Relaxed structures from a DFT study of Ga on B's site in Al7BN8 (Cm)

They can include metastable forms and reference structures, such as a clean host or a free molecule. Learned potentials proposed many of the starting structures, and made any amorphous part.

A periodic cell (Al42B5GaN48), relaxed in DD-RSH-CAM:
96
Lattice="9.7657 0 0.0055 4.8829 -9.1373 0.0027 -0.0177 0 -10.5579" pbc="T T T"
Al -0.004 0 -10.554
Al 5.003 -6.086 -10.539
N 12.896 -6.092 -10.535
Al 9.886 -3.052 -10.537
N 8.013 -3.046 -10.538
N 3.119 0 -10.521
Al 5.003 0 -10.539
Al 7.371 -7.596 -9.695
N 10.389 -7.587 -9.664
Al 12.253 -7.584 -9.665
N 5.506 -1.551 -9.668
Al 7.37 -1.554 -9.668
Al 2.488 -1.542 -9.698
N 5.485 -7.632 -9.632
Al 2.484 -4.615 -9.646
N 10.368 -4.595 -9.627
N 5.485 -4.543 -9.63
Al 7.367 -4.522 -9.644
N 10.368 -1.506 -9.63
Al 4.874 -7.58 -7.868
Al 9.89 -7.579 -7.883
N 8.007 -7.505 -7.93
Al 4.946 -4.59 -7.854
Al 9.829 -4.549 -7.851
N 3.125 -1.632 -7.933
Al 5.008 -1.56 -7.886
Al 9.758 -1.558 -7.866
N 12.741 -7.481 -7.803
N 3.029 -4.745 -7.796
N 7.911 -4.392 -7.794
N 7.858 -1.657 -7.806
N 5.538 -6.1 -6.997
N 10.594 -6.07 -7
B 12.209 -6.089 -7.002
Al 7.38 -6.021 -6.988
Al 2.497 -3.117 -6.991
N 5.711 -3.068 -7.003
B 7.325 -3.049 -7.004
N 10.421 -3.037 -6.995
N 0.552 0 -7.018
Ga 2.506 0 -7.015
N 5.485 -0.001 -6.991
Al 7.356 0 -6.972
N 12.751 -6.095 -5.396
N 7.868 -3.044 -5.399
Al 4.881 -6.098 -5.277
N 8.007 -6.096 -5.254
Al 5.008 -3.051 -5.252
N 3.125 -3.043 -5.257
Al 9.764 -3.041 -5.275
Al 9.891 -6.088 -5.25
Al 0.051 0 -5.229
Al 4.925 -0.001 -5.214
N 7.953 -0.001 -5.229
N 3.057 -0.001 -5.132
N 5.497 -4.599 -4.36
Al 7.378 -4.596 -4.368
Al 2.496 -4.542 -4.371
N 10.38 -4.539 -4.357
N 5.487 -7.596 -4.348
Al 7.375 -7.558 -4.296
N 10.391 -7.614 -4.333
Al 12.256 -7.633 -4.345
Al 2.492 -1.581 -4.299
N 5.509 -1.524 -4.336
Al 7.374 -1.506 -4.348
N 10.37 -1.542 -4.345
Al 4.96 -7.626 -2.566
Al 9.848 -7.592 -2.561
Al 4.965 -4.561 -2.582
Al 9.847 -4.577 -2.579
Al 4.965 -1.546 -2.565
Al 9.844 -1.512 -2.563
N 12.81 -7.744 -2.505
N 7.927 -7.46 -2.476
N 7.929 -4.688 -2.528
N 3.046 -4.45 -2.531
N 3.044 -1.677 -2.479
N 7.928 -1.394 -2.507
N 5.715 -6.088 -1.733
B 7.353 -6.079 -1.711
N 10.439 -6.08 -1.71
Al 12.276 -6.089 -1.699
B 2.471 -3.059 -1.714
N 5.557 -3.057 -1.714
Al 7.393 -3.049 -1.702
N 10.598 -3.049 -1.731
N 0.675 0 -1.712
Al 2.512 0 -1.695
N 5.713 0 -1.737
B 7.348 0 -1.717
N 2.988 -3.079 -0.151
N 7.87 -6.06 -0.148
N 7.883 0 -0.127
Al 9.771 -6.084 -0.003
Al 4.888 -3.054 -0.006

A periodic cell (Al42B5GaN48, charge -1, net moment 1 μB), relaxed in DD-RSH-CAM:
96
Lattice="9.7657 0 0.0055 4.8829 -9.1373 0.0027 -0.0177 0 -10.5579" pbc="T T T"
Al 5.001 -6.088 -10.55
N 7.991 -9.133 -10.511
N 8.003 -3.053 -10.532
Al 9.877 -3.045 -10.539
Al 4.992 -0.01 -10.54
Al 7.37 -7.591 -9.693
N 10.387 -7.592 -9.676
Al 12.254 -7.587 -9.699
Al 2.486 -4.615 -9.683
N 5.499 -1.557 -9.66
Al 7.363 -1.563 -9.656
Al 2.482 -1.535 -9.685
N 5.485 -7.629 -9.633
N 10.367 -4.592 -9.64
N 5.487 -4.549 -9.631
Al 7.367 -4.531 -9.643
N 10.362 -1.503 -9.624
Al 4.87 -7.575 -7.87
Al 9.89 -7.58 -7.893
N 8.004 -7.507 -7.928
Al 4.942 -4.596 -7.856
Al 9.829 -4.55 -7.862
N 3.121 -1.629 -7.92
Al 5.004 -1.561 -7.879
Al 9.755 -1.559 -7.862
N 12.739 -7.491 -7.843
N 3.027 -4.737 -7.839
N 7.911 -4.395 -7.793
N 7.857 -1.66 -7.795
Ga 7.386 -9.136 -7.002
N 10.368 -9.136 -6.99
Al 12.24 -9.125 -6.965
N 5.534 -6.101 -6.986
N 10.581 -6.07 -7.024
B 12.212 -6.09 -7.039
Al 7.375 -6.022 -6.98
Al 2.5 -3.131 -6.987
N 5.709 -3.07 -7.002
B 7.328 -3.047 -6.999
N 10.422 -3.041 -6.997
N 0.547 0 -7.018
N 12.732 -6.096 -5.521
N 7.874 -3.041 -5.399
Al 4.85 -6.099 -5.251
N 8.015 -6.097 -5.252
Al 9.907 -6.089 -5.256
Al 5.005 -3.053 -5.25
Al 9.774 -3.048 -5.271
Al 9.82 -9.134 -5.206
N 12.831 -9.117 -5.217
N 3.122 -3.066 -5.248
Al 0.046 -0.002 -5.227
N 3.066 -0.006 -5.13
N 5.5 -7.609 -4.356
N 5.509 -4.59 -4.365
Al 7.385 -4.596 -4.363
N 10.393 -4.543 -4.36
Al 7.382 -7.562 -4.291
N 10.404 -7.612 -4.336
Al 12.29 -7.571 -4.309
Al 2.529 -4.605 -4.335
Al 2.496 -1.591 -4.293
N 5.51 -1.526 -4.336
Al 7.377 -1.498 -4.343
N 10.371 -1.544 -4.347
Al 4.913 -7.599 -2.581
Al 9.869 -7.6 -2.562
Al 4.918 -4.592 -2.595
Al 9.868 -4.574 -2.581
Al 4.956 -1.558 -2.561
Al 9.835 -1.503 -2.561
N 7.941 -7.457 -2.474
N 7.942 -4.699 -2.525
N 3.013 -4.319 -2.472
N 3.038 -1.64 -2.475
N 7.924 -1.435 -2.506
N 12.777 -7.876 -2.446
Al 12.318 -6.091 -1.801
N 5.548 -9.12 -1.715
Al 7.386 -9.118 -1.692
N 5.737 -6.091 -1.727
B 7.364 -6.08 -1.713
N 10.461 -6.083 -1.722
N 5.548 -3.078 -1.719
Al 7.385 -3.073 -1.703
B 2.47 -3.026 -1.706
N 10.58 -3.028 -1.723
N 5.695 -0.026 -1.727
B 7.346 -0.037 -1.707
N 7.885 -6.061 -0.144
N 2.985 -3.053 -0.132
N 7.879 -0.029 -0.107
Al 4.891 -9.136 0.001
Al 9.787 -6.085 -0.019
N 12.913 -6.094 -0.025
Al 4.884 -3.059 -0.01

A periodic cell (Al42B5GaN48, charge -2), relaxed in DD-RSH-CAM:
96
Lattice="9.7657 0 0.0055 4.8829 -9.1373 0.0027 -0.0177 0 -10.5579" pbc="T T T"
Al 9.869 -9.128 -10.538
Al 4.988 -6.108 -10.542
N 12.88 -6.088 -10.524
N 3.103 -0.016 -10.507
Al 7.363 -7.617 -9.667
N 10.379 -7.583 -9.65
N 5.487 -4.557 -9.654
Al 7.374 -4.531 -9.717
Al 2.49 -1.56 -9.694
Al 7.376 -1.557 -9.74
N 5.506 -1.55 -9.691
N 5.477 -7.647 -9.619
Al 12.244 -7.575 -9.64
Al 2.487 -4.607 -9.645
N 10.374 -4.593 -9.631
N 10.372 -1.52 -9.632
Al 4.873 -7.588 -7.858
Al 9.887 -7.585 -7.87
N 8.005 -7.516 -7.902
Al 4.95 -4.597 -7.875
Al 9.825 -4.546 -7.856
N 7.911 -4.417 -7.878
N 3.122 -1.639 -7.929
Al 5.009 -1.566 -7.908
N 7.857 -1.645 -7.887
Al 9.751 -1.575 -7.871
N 12.74 -7.484 -7.781
N 3.032 -4.75 -7.795
N 5.692 -3.076 -7.052
B 7.335 -3.057 -7.083
N 5.543 -6.102 -7.002
N 10.593 -6.076 -6.998
B 12.217 -6.101 -6.989
Al 7.389 -5.998 -6.976
Al 2.492 -3.124 -6.976
N 10.417 -3.044 -6.978
N 0.549 -0.011 -7.017
Ga 2.507 -0.01 -6.995
N 5.492 -0.014 -6.995
Al 7.366 -0.037 -6.961
N 7.839 -3.048 -5.624
N 12.767 -6.108 -5.397
Al 4.905 -6.093 -5.269
Al 5.046 -3.057 -5.265
N 3.147 -3.047 -5.256
N 8.009 -6.055 -5.235
Al 9.889 -6.088 -5.242
Al 9.704 -3.046 -5.225
N 7.951 -0.051 -5.21
Al 0.046 -0.011 -5.223
Al 4.953 -0.018 -5.204
N 7.961 -9.134 -5.123
N 5.522 -4.599 -4.365
N 10.411 -4.56 -4.366
Al 2.513 -4.549 -4.362
N 10.402 -1.53 -4.36
Al 12.265 -7.659 -4.337
N 5.493 -7.602 -4.349
N 10.396 -7.619 -4.334
Al 7.386 -7.54 -4.286
Al 7.447 -4.463 -4.289
Al 2.51 -1.583 -4.289
Al 7.444 -1.65 -4.27
N 5.536 -1.537 -4.34
Al 4.946 -7.655 -2.562
Al 9.833 -7.576 -2.557
Al 5.011 -4.577 -2.583
Al 9.755 -4.524 -2.608
Al 9.751 -1.577 -2.595
Al 5.011 -1.542 -2.566
N 12.803 -7.673 -2.502
N 7.921 -7.541 -2.468
N 3.077 -4.44 -2.526
N 3.075 -1.692 -2.474
N 7.869 -4.919 -2.428
N 7.871 -1.176 -2.407
Al 7.476 -3.054 -1.911
N 10.566 -9.096 -1.717
B 12.228 -9.069 -1.695
B 7.352 -6.158 -1.692
N 5.686 -6.142 -1.717
N 10.424 -6.049 -1.721
Al 12.261 -6.05 -1.702
B 2.492 -3.064 -1.72
N 5.598 -3.063 -1.734
N 10.645 -3.056 -1.724
N 0.659 -0.043 -1.722
Al 2.497 -0.048 -1.695
N 12.762 -9.089 -0.086
N 7.869 -6.118 -0.113
N 3.018 -3.083 -0.142
N 8.036 -3.052 -0.071
Al 9.766 -6.083 -0.012
Al 4.92 -3.061 -0.038
Al 9.902 -3.058 -0.005
Al 0.007 -0.012 -0.005

A periodic cell (Al42B5GaN48, charge +2), relaxed in DD-RSH-CAM:
96
Lattice="9.7657 0 0.0055 4.8829 -9.1373 0.0027 -0.0177 0 -10.5579" pbc="T T T"
N 7.992 -9.109 -10.546
Al 9.887 -9.132 -10.528
Al 14.611 -9.117 -10.547
Al 4.988 -6.068 -10.539
N 12.887 -6.082 -10.526
Al 4.874 -3.055 -10.548
Al 9.85 -3.066 -10.541
N 7.99 -3.021 -10.533
Al 2.387 -1.522 -10.003
N 10.373 -7.572 -9.682
Al 12.23 -7.569 -9.672
Al 7.356 -7.545 -9.748
N 5.48 -7.62 -9.642
Al 2.472 -4.612 -9.629
N 10.358 -4.588 -9.631
N 5.487 -4.538 -9.622
Al 7.363 -4.499 -9.636
N 5.426 -1.546 -9.603
Al 7.33 -1.545 -9.649
N 10.377 -1.503 -9.629
N 8.018 -7.405 -7.993
Al 4.826 -7.507 -7.901
Al 9.917 -7.545 -7.9
Al 9.84 -4.524 -7.851
Al 9.746 -1.557 -7.866
N 12.733 -7.416 -7.818
N 3.038 -4.682 -7.794
Al 4.949 -4.556 -7.849
N 7.927 -4.354 -7.791
N 7.862 -1.642 -7.809
Al 5.113 -1.51 -7.775
Ga 7.214 -8.892 -7.17
N 3.277 -1.429 -7.199
N 5.347 -9.086 -7.046
N 10.487 -9.061 -7.023
Al 12.317 -9.091 -6.981
N 5.534 -6.078 -6.994
B 12.191 -6.091 -7
Al 7.37 -5.954 -7.007
N 10.595 -6.042 -7.002
N 5.74 -3.068 -6.972
B 7.344 -3.042 -7.001
N 10.444 -3.01 -6.988
Al 2.501 -3.146 -6.855
N 3.209 -0.558 -5.698
N 12.731 -6.147 -5.381
N 7.891 -3.036 -5.4
Al 4.856 -6.098 -5.284
N 8.005 -6.082 -5.272
Al 9.891 -6.11 -5.261
Al 9.772 -3.054 -5.269
Al 5.011 -0.076 -5.306
N 3.143 -3.213 -5.161
Al 5.011 -3.094 -5.229
Al 0.048 -0.016 -5.227
N 7.966 -0.012 -5.221
N 10.326 -7.675 -4.361
Al 7.391 -4.543 -4.372
N 10.397 -1.547 -4.354
Al 12.222 -7.67 -4.344
N 5.51 -7.617 -4.349
N 5.522 -4.637 -4.341
N 10.359 -4.568 -4.349
Al 12.234 -4.643 -4.31
Al 2.497 -1.724 -4.337
N 5.53 -1.556 -4.338
Al 7.388 -1.516 -4.343
Al 7.281 -7.276 -4.149
Al 9.862 -7.62 -2.567
Al 4.957 -4.556 -2.573
Al 9.83 -4.59 -2.576
Al 4.969 -1.547 -2.575
Al 9.846 -1.516 -2.569
N 12.79 -7.748 -2.507
Al 4.928 -7.635 -2.549
N 7.95 -7.479 -2.479
N 7.911 -4.687 -2.523
N 3.032 -4.461 -2.495
N 3.044 -1.659 -2.517
N 7.934 -1.392 -2.503
Al 7.386 -9.124 -1.751
N 5.71 -6.087 -1.735
N 10.428 -6.095 -1.726
Al 12.26 -6.1 -1.679
B 7.329 -6 -1.676
B 2.449 -3.112 -1.749
N 5.544 -3.051 -1.702
N 10.596 -3.057 -1.731
Al 7.378 -3.032 -1.699
N 0.668 -0.004 -1.705
N 5.712 -0.017 -1.728
B 7.338 -0.015 -1.715
N 7.863 -6.022 -0.173
N 2.994 -3.092 -0.152
N 7.857 -0.002 -0.112
Al 9.767 -6.074 -0.017

A periodic cell (Al42B5GaN48, charge -1, net moment 1 μB), relaxed in HSE06:
96
Lattice="9.7657 0 0.0055 4.8829 -9.1373 0.0027 -0.0177 0 -10.5579" pbc="T T T"
Al 9.875 -9.126 -10.538
Al 4.995 -6.091 -10.542
N 12.888 -6.084 -10.529
Al 9.885 -3.049 -10.549
N 3.109 -0.004 -10.514
Al 7.364 -7.604 -9.68
N 10.382 -7.579 -9.657
Al 12.248 -7.575 -9.652
Al 7.37 -4.523 -9.681
Al 7.372 -1.551 -9.704
Al 2.487 -1.546 -9.695
N 5.504 -1.544 -9.679
N 5.478 -7.635 -9.626
Al 2.485 -4.606 -9.643
N 10.369 -4.588 -9.628
N 5.485 -4.543 -9.642
N 10.368 -1.506 -9.63
Al 4.873 -7.577 -7.864
Al 9.886 -7.576 -7.875
N 8.002 -7.513 -7.914
Al 4.944 -4.585 -7.865
Al 9.824 -4.542 -7.852
N 3.121 -1.629 -7.928
Al 5.007 -1.556 -7.896
Al 9.752 -1.562 -7.867
N 12.739 -7.477 -7.79
N 3.026 -4.746 -7.794
N 7.91 -4.399 -7.836
N 7.854 -1.65 -7.847
N 5.433 -9.136 -7.016
N 5.539 -6.095 -7
N 10.593 -6.065 -6.999
B 12.212 -6.093 -6.995
Al 7.383 -6.006 -6.984
Al 2.492 -3.116 -6.982
N 5.699 -3.065 -7.028
B 7.329 -3.048 -7.045
N 10.416 -3.035 -6.982
Ga 2.502 -0.003 -7.005
N 5.487 -0.001 -6.993
Al 7.36 -0.014 -6.968
N 7.848 -3.042 -5.527
N 12.755 -6.098 -5.398
Al 4.89 -6.089 -5.274
N 3.135 -3.04 -5.255
Al 5.026 -3.047 -5.259
Al 4.931 -9.136 -5.223
N 8.006 -6.07 -5.245
Al 9.887 -6.083 -5.248
Al 9.732 -3.038 -5.247
Al 4.938 -0.004 -5.21
N 7.95 -0.022 -5.22
N 7.946 -9.133 -5.13
N 5.512 -4.594 -4.362
Al 2.503 -4.542 -4.365
N 10.393 -4.545 -4.361
N 10.382 -1.529 -4.352
N 5.488 -7.591 -4.349
N 10.392 -7.611 -4.333
Al 12.26 -7.64 -4.34
Al 7.379 -7.545 -4.291
Al 7.414 -4.529 -4.331
Al 2.499 -1.578 -4.293
Al 7.411 -1.57 -4.31
N 5.523 -1.524 -4.338
Al 4.95 -7.634 -2.563
Al 9.837 -7.578 -2.559
Al 4.986 -4.563 -2.583
Al 9.798 -4.542 -2.592
Al 4.985 -1.535 -2.565
Al 9.794 -1.54 -2.578
N 12.805 -7.705 -2.501
N 7.921 -7.498 -2.471
N 7.894 -4.823 -2.469
N 3.061 -4.438 -2.526
N 3.058 -1.685 -2.475
N 7.894 -1.259 -2.447
Al 7.438 -3.048 -1.81
N 10.579 -9.107 -1.726
B 12.228 -9.098 -1.704
N 5.698 -6.108 -1.727
B 7.352 -6.115 -1.703
N 10.43 -6.056 -1.716
Al 12.268 -6.064 -1.7
B 2.483 -3.059 -1.718
N 5.579 -3.053 -1.726
N 10.623 -3.045 -1.726
N 0.665 -0.018 -1.718
Al 2.504 -0.021 -1.697
N 12.759 -9.108 -0.107
N 7.865 -6.087 -0.131
N 3.001 -3.078 -0.149
Al 9.765 -6.078 -0.006
Al 4.904 -3.051 -0.022
N 8.032 -3.044 -0.031
Al 0.007 -0.002 -0.001

A periodic cell (Al42B5GaN48, charge -1, net moment 1 μB), relaxed in DD-RSH-CAM:
96
Lattice="9.7657 0 0.0055 4.8829 -9.1373 0.0027 -0.0177 0 -10.5579" pbc="T T T"
Al 9.876 -9.129 -10.537
Al 4.993 -6.091 -10.54
N 12.885 -6.085 -10.529
Al 9.884 -3.05 -10.546
N 3.109 -0.002 -10.512
Al 7.366 -7.601 -9.677
N 10.383 -7.58 -9.658
Al 12.247 -7.575 -9.651
Al 7.368 -4.524 -9.68
Al 2.488 -1.545 -9.694
N 5.504 -1.545 -9.679
Al 7.371 -1.548 -9.705
N 5.479 -7.634 -9.626
Al 2.484 -4.606 -9.646
N 10.369 -4.589 -9.627
N 5.484 -4.544 -9.642
N 10.369 -1.508 -9.629
Al 4.872 -7.579 -7.864
Al 9.887 -7.579 -7.878
N 8.004 -7.513 -7.91
Al 4.946 -4.588 -7.864
Al 9.824 -4.543 -7.851
N 3.121 -1.625 -7.928
Al 5.007 -1.559 -7.897
Al 9.754 -1.56 -7.867
N 12.739 -7.476 -7.789
N 3.028 -4.74 -7.795
N 7.909 -4.4 -7.837
N 7.858 -1.648 -7.848
N 5.537 -6.097 -6.999
N 10.592 -6.07 -6.999
B 12.212 -6.088 -6.997
Al 7.381 -6.006 -6.986
Al 2.494 -3.113 -6.984
N 5.7 -3.068 -7.028
B 7.331 -3.048 -7.04
N 10.418 -3.035 -6.985
N 0.554 0.001 -7.016
Ga 2.504 -0.001 -7.006
N 5.486 -0.003 -6.992
Al 7.359 -0.014 -6.971
N 7.851 -3.041 -5.524
N 12.759 -6.096 -5.397
Al 4.893 -6.089 -5.272
N 3.132 -3.041 -5.254
Al 5.023 -3.048 -5.261
Al 9.734 -3.04 -5.251
N 8.006 -6.075 -5.248
Al 9.888 -6.085 -5.247
Al 0.047 0.001 -5.226
Al 4.937 -0.007 -5.209
N 7.949 -0.018 -5.223
N 7.947 -9.132 -5.133
N 5.51 -4.591 -4.362
Al 2.502 -4.542 -4.365
N 10.391 -4.547 -4.362
N 10.382 -1.53 -4.354
N 5.489 -7.594 -4.35
N 10.392 -7.613 -4.335
Al 12.259 -7.639 -4.34
Al 7.38 -7.547 -4.29
Al 7.412 -4.535 -4.335
Al 2.498 -1.576 -4.295
Al 7.409 -1.565 -4.312
N 5.523 -1.528 -4.338
Al 4.95 -7.635 -2.565
Al 9.838 -7.58 -2.561
Al 4.983 -4.567 -2.583
Al 9.801 -4.548 -2.593
Al 4.985 -1.537 -2.566
Al 9.798 -1.537 -2.578
N 12.804 -7.7 -2.502
N 7.922 -7.497 -2.47
N 7.894 -4.817 -2.471
N 3.059 -4.437 -2.527
N 3.057 -1.68 -2.478
N 7.896 -1.261 -2.448
Al 7.433 -3.046 -1.802
N 10.578 -9.11 -1.726
B 12.231 -9.102 -1.706
N 5.697 -6.112 -1.724
B 7.354 -6.107 -1.705
N 10.429 -6.06 -1.715
Al 12.266 -6.062 -1.701
B 2.479 -3.055 -1.717
N 5.576 -3.055 -1.728
N 10.617 -3.048 -1.724
N 0.665 -0.016 -1.717
Al 2.503 -0.019 -1.694
N 12.762 -9.105 -0.105
N 7.865 -6.087 -0.13
N 3.001 -3.075 -0.148
Al 9.764 -6.079 -0.005
Al 4.904 -3.052 -0.023
N 8.031 -3.044 -0.026
Al 0.008 -0.002 0
